Relaxed structures: amorphous Ge32Sb27Se41

A learned potential made each cell by melting and quenching, and DFT then relaxed it at 0 K.

A cell of the glass, with its volume free (Ge31Sb26Se40), relaxed in r2SCAN+rVV10:
97
Lattice="14.0711 0 0 0 14.0711 0 0 0 14.0711" pbc="T T T"
Ge 2.503 13.272 0.008
Se 3.332 1.54 0.103
Se 4.121 5.373 0.215
Sb 7.204 13.558 0.189
Sb 12.499 13.966 0.156
Sb 12.128 3.671 0.731
Ge 9.237 6.277 0.992
Se 0.511 10.294 1.17
Sb 0.949 6.225 1.328
Se 8.787 1.112 1.494
Se 7.106 7.095 2.037
Se 3.619 12.679 2.035
Se 7.792 11.652 2.196
Se 13.982 0.359 2.27
Sb 10.314 11.015 2.325
Ge 11.209 5.552 2.402
Se 12.921 7.297 2.471
Sb 6.063 4.729 2.626
Se 4.215 9.198 2.631
Ge 2.402 10.734 2.599
Ge 12.87 2.381 2.933
Ge 2.729 7.38 3.053
Se 9.781 8.699 3.329
Se 0.56 3.771 3.892
Se 3.975 5.561 3.98
Se 5.724 0.617 4.08
Sb 3.365 1.846 4.065
Ge 8.373 13.312 4.141
Se 11 2.247 4.383
Se 10.776 12.239 4.653
Ge 10.73 4.694 4.808
Se 1.423 10.67 4.765
Se 7.321 4.399 4.978
Ge 1.792 8.319 5.134
Se 1.997 14.015 5.203
Ge 13.202 5.086 5.361
Se 7.191 11.507 5.423
Sb 4.691 12.674 5.431
Ge 10.804 8.007 5.479
Se 6.028 8.158 5.578
Ge 13.542 7.588 5.658
Ge 10.537 10.414 6.34
Ge 7.053 6.243 6.51
Sb 8.693 0.99 6.625
Ge 3.866 8.282 6.64
Sb 3.688 3.094 6.65
Se 9.056 7.169 7.38
Ge 8.392 11.134 7.492
Sb 9.753 3.498 7.571
Se 13.913 4.094 7.552
Sb 6.212 2.066 7.728
Se 12.879 0.588 7.798
Sb 2.392 0.756 7.779
Se 12.337 11.07 7.782
Se 4.25 10.29 7.946
Se 13.98 7.986 8.057
Se 3.477 6.472 8.158
Sb 5.017 13.599 8.167
Ge 12.128 2.719 8.563
Ge 5.736 5.797 8.575
Ge 6.563 9.919 8.734
Ge 11.437 13.027 8.784
Sb 8.752 13.374 8.942
Ge 13.578 6 9.271
Ge 10.914 5.839 9.833
Sb 8.764 4.153 10.182
Sb 6.621 7.711 10.237
Se 9.823 9.93 10.235
Sb 5.659 3.744 10.34
Se 3.206 2.258 10.355
Se 6.287 11.397 10.691
Ge 9.337 7.588 10.75
Ge 12.197 2.774 11.072
Sb 0.132 11.27 11.114
Se 11.983 12.624 11.132
Sb 3.753 8.171 11.27
Sb 9.751 1.766 11.419
Sb 12.913 8.64 11.524
Sb 1.383 4.863 11.551
Ge 8.271 10.831 11.818
Ge 3.999 5.472 11.88
Ge 4.289 0.913 11.986
Se 6.594 1.235 12.046
Se 11.985 5.038 11.982
Se 3.622 12.708 12.032
Sb 0.018 1.144 12.062
Sb 1.2 7.493 12.755
Se 9.259 12.709 12.894
Ge 9.678 7.911 13.231
Se 4.445 9.106 13.54
Ge 5.938 7.149 13.628
Se 11.617 9.249 13.688
Se 7.903 9.413 13.703
Ge 0.304 12.118 13.709
Sb 1.021 3.111 13.888
Se 8.145 4.448 13.931
Ge 9.73 2.652 13.976

A cell of the glass, with its volume free (Ge33Sb28Se42), relaxed in r2SCAN+rVV10:
103
Lattice="14.2555 0 0 0 14.2555 0 0 0 14.2555" pbc="T T T"
Sb 4.599 3.749 0.042
Ge 8.029 11.79 0.293
Se 7.565 14.252 0.4
Ge 12.529 1.559 0.604
Sb 8.432 3.193 0.664
Se 1.267 11.468 0.713
Ge 5.316 13.714 0.882
Se 8.857 5.791 1.22
Se 5.246 11.305 1.236
Se 1.544 6.023 1.623
Ge 13.261 10.24 1.623
Sb 1.417 0.935 1.699
Se 12.355 4.543 1.771
Sb 10.841 13.925 1.753
Sb 2.466 8.516 1.857
Sb 5.383 8.125 2.073
Sb 4.125 1.12 2.553
Sb 4.984 5.256 2.569
Se 12.799 12.483 2.638
Ge 10.327 4.915 2.907
Se 11.193 8.577 2.922
Se 9.266 2.718 3.166
Se 8.725 11.369 3.24
Ge 8.622 8.889 3.25
Ge 2.555 5.193 3.656
Sb 13.35 4.035 4.144
Sb 14.084 7.43 4.196
Sb 6.417 3.548 4.422
Se 0.225 10.121 4.353
Se 7.042 14.244 4.379
Sb 4.6 10.39 4.463
Sb 12.598 1.226 4.647
Sb 4.515 13.507 4.772
Ge 2.168 3.008 4.964
Se 7.689 5.734 5.17
Se 2.221 7.033 5.197
Ge 11.146 9.214 5.254
Ge 7.937 12.248 5.315
Se 1.555 13.06 5.511
Sb 11.004 5.051 5.553
Sb 12.387 11.657 5.592
Ge 2.201 10.664 5.729
Se 8.86 8.81 5.778
Se 4.287 3.825 6.189
Sb 10.153 1.354 6.262
Sb 12.483 7.323 6.586
Ge 4.311 1.369 6.707
Se 9.846 12.991 6.702
Sb 6.344 10.577 6.831
Ge 13.853 1.725 6.949
Se 0.76 3.819 6.887
Se 5.146 7.193 7.074
Ge 7.056 5.823 7.462
Ge 1.175 14.208 7.608
Se 6.654 1.349 7.718
Ge 1.427 9.802 7.892
Se 4.682 12.347 7.99
Ge 13.425 10.812 8.105
Sb 1.397 7.189 8.284
Ge 6.945 3.587 8.611
Se 2.969 1.082 8.708
Sb 11.834 1.34 8.661
Se 8.749 6.76 8.796
Ge 3.963 7.333 9.175
Ge 3.189 10.896 9.218
Sb 11.315 4.08 9.449
Sb 14.158 12.953 9.58
Se 9.846 10.775 9.79
Se 4.861 3.775 9.877
Ge 11.991 9.866 9.977
Sb 6.492 0.241 10.214
Ge 8.898 3.12 10.173
Se 11.942 7.472 10.341
Se 4.566 9.341 10.352
Se 9.005 0.759 10.531
Ge 0.155 7.405 10.667
Ge 5.32 6.042 10.757
Se 2.027 12.167 10.874
Se 0.667 5.136 11.066
Ge 7.819 6.718 11.113
Sb 13.956 1.743 11.171
Ge 8.297 9.553 11.343
Ge 5.717 2.443 11.839
Se 2.16 2.009 11.97
Se 7.742 4.023 12.095
Se 13.089 10.69 12.055
Se 7.255 11.689 12.068
Sb 12.644 4.149 12.155
Ge 10.973 6.842 12.793
Ge 0.209 8.709 12.765
Se 13.06 0.06 12.896
Sb 3.901 6.308 13.001
Ge 4.804 11.13 12.979
Se 4.249 13.665 13.01
Se 9.708 9.016 13.426
Se 10.524 2.377 13.566
Ge 2.38 9.687 13.636
Ge 1.551 13.637 13.566
Se 10.38 12.678 13.697
Se 5.942 7.744 13.754
Ge 11.51 10.566 14.003
Se 12.992 7.417 14.144
Sb 1.662 3.253 14.223

A cell of the glass, with its volume free (Ge31Sb26Se40), relaxed in r2SCAN+rVV10:
97
Lattice="13.989 0 0 0 13.989 0 0 0 13.989" pbc="T T T"
Se 11.798 13.667 0.166
Sb 12.088 2.291 0.335
Sb 6.822 2.526 0.252
Sb 1.679 7.146 0.358
Se 6.394 12.499 0.536
Se 4.133 9.34 0.628
Se 8.137 9.403 0.719
Ge 8.873 11.771 0.667
Ge 0.032 13.14 0.702
Se 3.452 5.291 0.831
Se 0.542 10.818 0.77
Se 9.692 5.292 1.058
Ge 2.919 11.411 1.067
Sb 0.902 2.487 1.308
Ge 6.313 0.534 1.929
Ge 6.149 9.514 2.019
Ge 8.509 3.459 2.11
Se 4.013 0.838 2.531
Se 9.938 1.611 2.678
Se 0.588 0.257 2.752
Sb 12.352 7.592 2.77
Ge 1.546 6.792 3.025
Se 6.132 7.279 2.954
Sb 12.005 4.682 3.131
Se 8.808 12.11 3.313
Ge 1.401 4.269 3.359
Ge 2.582 11.098 3.537
Sb 9.534 7.825 3.609
Ge 8.011 0.394 3.747
Ge 3.849 7.459 3.831
Sb 3.991 3.791 4.055
Ge 6.75 10.876 4.149
Sb 11.933 11.133 4.131
Ge 3.644 13.208 4.312
Sb 7.544 4.395 4.428
Se 4.045 9.645 4.905
Se 13.72 4.241 5.096
Sb 0.042 7.655 5.116
Sb 10.118 5.492 5.173
Sb 0.551 10.535 5.222
Se 5.828 12.873 5.223
Sb 11.997 13.635 5.599
Se 3.853 5.861 5.651
Sb 8.369 2.093 5.948
Se 2.395 0.372 6.003
Sb 10.73 9.32 6.082
Ge 7.929 9.863 6.153
Ge 3.619 2.416 6.321
Sb 6.931 7.356 6.301
Sb 9.566 13.259 7.144
Ge 5.983 2.114 7.266
Sb 13.476 2.015 7.606
Sb 13.261 12.097 7.73
Se 4.924 7.717 7.9
Ge 1.897 3.183 8.013
Se 6.814 11.191 8.045
Se 8.77 6.79 8.128
Se 11.79 4.102 8.329
Se 1.539 5.521 8.261
Ge 9.568 2.934 8.548
Se 5.513 4.259 8.492
Sb 10.714 11.04 8.541
Se 2.717 10.443 8.657
Ge 5.044 9.835 8.889
Se 6.065 0.607 9.109
Se 10.277 0.729 9.213
Ge 2.816 13.749 9.162
Ge 7.37 5.567 9.572
Sb 13.972 0.081 9.657
Se 11.317 7.743 9.875
Se 2.804 2.227 10.097
Ge 8.293 9.942 10.084
Ge 0.274 5.462 10.309
Ge 5.438 2.604 10.532
Ge 11.782 5 10.715
Sb 8.468 3.662 11.014
Ge 5.969 7.041 11.04
Se 13.691 11.056 10.981
Se 3.791 6.171 11.068
Se 0.907 7.661 11.069
Se 5.818 9.463 11.224
Sb 2.282 10.401 11.242
Se 3.844 12.541 11.318
Ge 12.862 8.825 11.353
Se 8.924 11.915 11.464
Se 12.946 2.609 11.798
Ge 9.692 8.153 11.795
Sb 7.002 13.546 12.01
Sb 1.234 3.871 12.268
Ge 9.028 5.744 12.704
Ge 4.724 4.646 12.802
Se 1.259 0.132 12.943
Se 8.748 1.083 13.215
Se 6.675 6.426 13.283
Se 11.51 8.854 13.309
Ge 3.541 13.595 13.627
Se 13.741 5.427 13.851

A cell of the glass, with its volume free (Ge33Sb28Se42), relaxed in r2SCAN+rVV10:
103
Lattice="14.264 0 0 0 14.264 0 0 0 14.264" pbc="T T T"
Se 9.59 11.054 0.058
Se 0.361 3.774 0.282
Sb 1.866 9.844 0.291
Se 13.865 12.812 0.391
Se 8.467 14.24 1.082
Ge 10.658 13.215 1.26
Se 1.003 7.579 1.436
Se 11.385 2.022 1.612
Sb 2.913 4.686 1.815
Se 5.466 13.063 1.925
Sb 4.321 2.074 2.038
Ge 13.004 3.768 2.021
Se 12.133 5.942 1.954
Sb 4.987 6.852 2.051
Se 2.135 0.54 2.186
Se 12.017 9.316 2.183
Sb 9.089 2.973 2.323
Se 8.596 6.984 2.326
Sb 7.262 10.813 2.456
Sb 4.331 10.759 3.015
Ge 10.117 5.345 3.108
Sb 9.701 9.025 3.439
Ge 1.374 8.327 3.647
Se 10.548 12.509 3.736
Sb 13.522 0.597 3.752
Se 0.787 10.599 3.9
Se 3.767 8.045 4.093
Ge 14.016 3.203 4.188
Ge 8.229 12.341 4.473
Se 7.24 0.235 4.563
Sb 2.285 4.275 4.684
Se 5.899 5.168 4.74
Ge 9.138 1.721 4.786
Se 0.258 6.694 4.952
Ge 11.165 0.249 5.078
Se 3.77 2.013 5.125
Ge 10.907 5.648 5.409
Se 4.212 11.812 5.45
Sb 12.285 7.989 5.633
Sb 7.078 8.933 5.709
Se 0.604 13.916 5.744
Se 12.301 3.701 5.864
Ge 5.597 3.256 6.163
Ge 1.591 11.06 6.222
Ge 6.866 6.419 6.56
Se 12.708 11.053 6.843
Ge 8.776 11.932 6.884
Ge 9.029 5.352 7.019
Se 1.918 8.751 6.974
Sb 8.148 2.704 7.085
Ge 5.357 10.428 7.17
Se 9.031 9.549 7.327
Sb 1.273 1.542 7.359
Sb 11.163 13.142 7.49
Sb 5.307 0.226 7.814
Se 4.369 3.921 8.126
Se 12.818 7.543 8.155
Ge 6.696 12.26 8.165
Ge 5.648 5.86 8.663
Sb 2.639 13.615 8.714
Se 13.397 1.882 8.857
Sb 3.331 9.793 8.86
Sb 12.116 9.861 9.093
Se 1.78 6.284 9.156
Sb 10.404 3.301 9.443
Sb 9.805 6.359 9.36
Ge 3.876 7.289 9.683
Se 10.121 0.519 9.923
Ge 12.575 0.043 10.301
Ge 7.488 5.561 10.31
Sb 5.443 1.461 10.455
Ge 7.173 11.835 10.53
Sb 1.684 4.062 10.588
Se 9.417 10.986 10.605
Se 8.035 3.201 10.69
Sb 0.1 10.993 10.698
Se 2.905 0.862 10.798
Se 13.361 5.215 10.982
Se 5.531 10.166 11.055
Ge 11.698 3.599 11.75
Sb 1.255 8.682 11.936
Ge 6.699 13.802 11.947
Ge 4.178 6.987 12.14
Ge 6.584 6.413 12.432
Ge 10.372 12.364 12.351
Se 12.622 1.453 12.525
Se 3.239 4.788 12.529
Se 11.353 8.163 12.502
Sb 9.08 0.484 12.812
Ge 0.774 2.083 12.8
Ge 12.836 11.635 12.804
Sb 13.509 6.837 13.116
Se 7.959 8.201 13.178
Se 3.019 12.507 13.19
Se 10.387 4.832 13.268
Ge 8.457 3.305 13.467
Sb 6.167 10 13.588
Se 4.575 1.675 13.738
Ge 5.066 13.576 13.838
Se 6.596 4.773 14.139
Ge 1.515 14.235 14.143
Ge 4.107 8.395 14.224
Ge 11.692 9.87 14.162

A cell of the glass, with its volume free (Ge31Sb26Se40), relaxed in r2SCAN+rVV10:
97
Lattice="14.0974 0 0 0 14.0974 0 0 0 14.0974" pbc="T T T"
Ge 6.624 1.669 0.387
Sb 3.014 3.384 0.425
Ge 7.597 8.796 0.612
Ge 6.611 5.142 0.822
Se 12.61 7.456 0.835
Se 2.661 11.446 0.801
Ge 4.103 8.152 1.015
Sb 13.135 11.104 1.023
Ge 0.776 6.879 1.222
Se 8.401 6.626 1.264
Ge 10.568 10.465 1.573
Se 5.428 14.064 1.639
Se 12.908 3.445 1.868
Se 4.568 5.736 1.851
Ge 10.43 0.537 1.975
Se 7.419 3.223 2.004
Se 9.112 12.418 2.069
Se 6.502 9.942 2.342
Ge 3.897 1.701 2.394
Sb 12.858 13.46 2.656
Sb 0.959 4.666 2.847
Se 1.757 8.308 2.913
Se 2.063 0.357 3.089
Sb 10.373 8.405 3.307
Ge 0.071 10.002 3.313
Se 9.582 1.314 4.266
Se 13.281 5.954 4.311
Sb 8.111 9.587 4.545
Se 4.819 2.252 4.554
Se 5.089 12.249 4.747
Ge 12.25 9.528 4.804
Se 1.253 11.404 4.846
Sb 8.853 12.358 4.803
Sb 6.068 6.76 4.943
Sb 13.104 1.474 5.043
Sb 11.733 12.162 4.97
Sb 10.96 3.369 5.062
Ge 2.741 1.255 5.176
Ge 3.338 10.002 5.16
Sb 3.49 5.564 5.297
Se 1.104 2.987 5.544
Sb 7.499 4.568 6.026
Ge 0.145 6.667 6.449
Ge 2.38 7.708 6.386
Se 9.602 6.247 6.508
Ge 4.434 12.694 6.868
Se 2.576 0.046 7.199
Sb 6.306 8.52 7.193
Sb 12.386 8.499 7.226
Ge 9.055 8.578 7.311
Sb 12.589 13.751 7.299
Sb 3.868 3.684 7.495
Sb 8.009 1.094 7.601
Se 10.461 2.929 7.693
Se 3.607 10.554 7.727
Se 9.476 11.556 7.659
Sb 13.961 4.373 7.928
Ge 13.095 11.105 8.209
Ge 6.175 4.652 8.405
Se 6.148 13.294 8.438
Ge 9.941 5.141 8.645
Ge 2.946 7.085 8.722
Ge 10.029 13.7 8.847
Ge 1.428 10.738 8.889
Ge 7.433 11.04 9.032
Se 12.272 5.87 9.399
Sb 5.572 7.064 9.502
Sb 2.215 4.656 9.604
Se 9.556 8.528 9.777
Se 13.644 1.048 9.901
Sb 7.446 2.753 9.906
Se 1.506 8.599 10.074
Sb 5.098 1.208 10.648
Ge 8.623 6.458 10.602
Se 2.216 12.388 10.574
Ge 11.341 1.621 10.683
Se 12.528 11.212 10.654
Se 8.611 12.318 10.862
Ge 11.841 4.164 11.136
Sb 4.845 10.024 11.553
Sb 13.941 13.151 11.605
Ge 6.902 13.615 11.821
Se 13.948 4.579 12.37
Se 10.398 5.63 12.465
Ge 12.612 6.979 12.516
Se 6.323 4.703 12.595
Sb 2.064 10.064 12.65
Ge 5.061 2.709 12.907
Se 11.758 1.289 13.127
Se 5.937 8.114 13.055
Se 5.802 11.874 13.186
Se 8.375 0.576 13.371
Se 2.285 7.349 13.411
Se 9.453 9.773 13.627
Se 1.464 1.369 13.692
Ge 13.561 2.646 13.839
Ge 3.756 13.281 13.77

A cell of the glass, with its volume free (Ge33Sb28Se42), relaxed in r2SCAN+rVV10:
103
Lattice="14.3004 0 0 0 14.3004 0 0 0 14.3004" pbc="T T T"
Ge 0.211 2.04 0.188
Sb 13.894 6.045 0.203
Sb 14.25 10.667 0.202
Se 4.473 6.201 0.453
Ge 2.655 13.644 0.558
Se 6.758 9.868 0.734
Sb 7.038 4.165 0.753
Ge 12.009 1.748 1.037
Se 11.084 4.057 1.186
Se 10.506 10.748 1.407
Se 3.991 2.668 1.809
Se 6.067 13.494 1.842
Sb 9.222 0.449 1.86
Sb 11.925 7.286 1.91
Sb 3.145 7.855 1.934
Se 7.923 6.372 2.021
Ge 12.67 9.835 2.18
Ge 1.637 2.605 2.269
Ge 4.988 9.798 2.349
Sb 1.058 5.204 2.571
Se 2.367 13.037 2.875
Sb 8.487 2.966 2.954
Ge 8.545 9.527 3.068
Ge 4.555 12.161 3.118
Se 13.01 0.897 3.291
Ge 6.495 6.504 3.916
Ge 10.725 0.285 4.002
Se 13.14 4.744 3.951
Se 4.288 5.58 4.055
Se 6.249 2.176 4.338
Se 6.148 8.865 4.383
Sb 13.329 11.133 4.43
Se 1.789 2.242 4.707
Se 10.136 8.206 4.739
Ge 10.941 12.253 4.802
Ge 7.258 13.753 4.801
Ge 13.801 2.663 4.896
Sb 0.645 7.596 4.944
Se 8.711 11.352 4.89
Se 2.271 9.647 4.984
Se 5.212 12.481 5.355
Ge 10.124 5.739 5.514
Sb 10.194 2.127 5.845
Se 7.542 5.649 5.918
Sb 12.802 8.98 6.326
Sb 7.02 2.813 6.71
Sb 4.208 5.843 6.717
Ge 12.611 2.052 6.967
Sb 8.836 8.723 7.022
Sb 1.338 5.735 7.075
Ge 2.163 10.236 7.291
Sb 11.222 12.679 7.386
Sb 13.774 13.963 7.448
Se 7.248 14.251 7.421
Se 4.436 3.232 7.504
Ge 9.582 0.427 7.776
Se 10.356 6.706 7.799
Se 2.854 12.42 7.868
Se 14.274 10.039 8.176
Se 12.155 3.985 8.314
Se 3.679 8.763 8.433
Sb 10.67 10.26 8.736
Se 6.495 10.944 8.795
Se 0.988 2.397 9.228
Sb 9.478 3.925 9.339
Ge 2.106 7.129 9.371
Se 6.889 7.191 9.398
Ge 8.598 11.626 9.907
Ge 9.75 1.315 10.067
Ge 4.576 3.22 10.069
Sb 0.089 0.16 10.231
Ge 13.957 4.282 10.243
Sb 3.538 11.588 10.287
Ge 6.52 9.263 10.467
Ge 3.535 5.496 10.721
Se 6.909 3.802 10.8
Ge 5.603 0.839 10.898
Ge 8.05 13.944 10.889
Se 1.125 11.095 11.132
Se 3.413 14.047 11.088
Ge 11.971 0.973 11.15
Ge 1.097 8.665 11.207
Se 13.031 8.102 11.267
Ge 7.321 6.072 11.521
Se 11.69 11.668 11.508
Se 8.375 10.023 11.736
Sb 10.029 5.527 11.763
Se 12.597 3.117 12.037
Se 4.702 9.05 12.027
Se 1.853 4.787 12.332
Ge 1.748 2.307 12.431
Ge 5.012 6.696 12.425
Ge 12.35 9.759 12.843
Se 8.82 13.643 13.138
Se 5.893 1.317 13.327
Sb 11.425 13.607 13.268
Sb 9.427 3.375 13.564
Sb 5.999 12.128 13.915
Ge 3.623 1.562 14.029
Sb 1.372 8.288 13.998
Se 3.457 11.515 14.015
Sb 10.33 8.584 14.164
Se 0.327 13.905 14.257
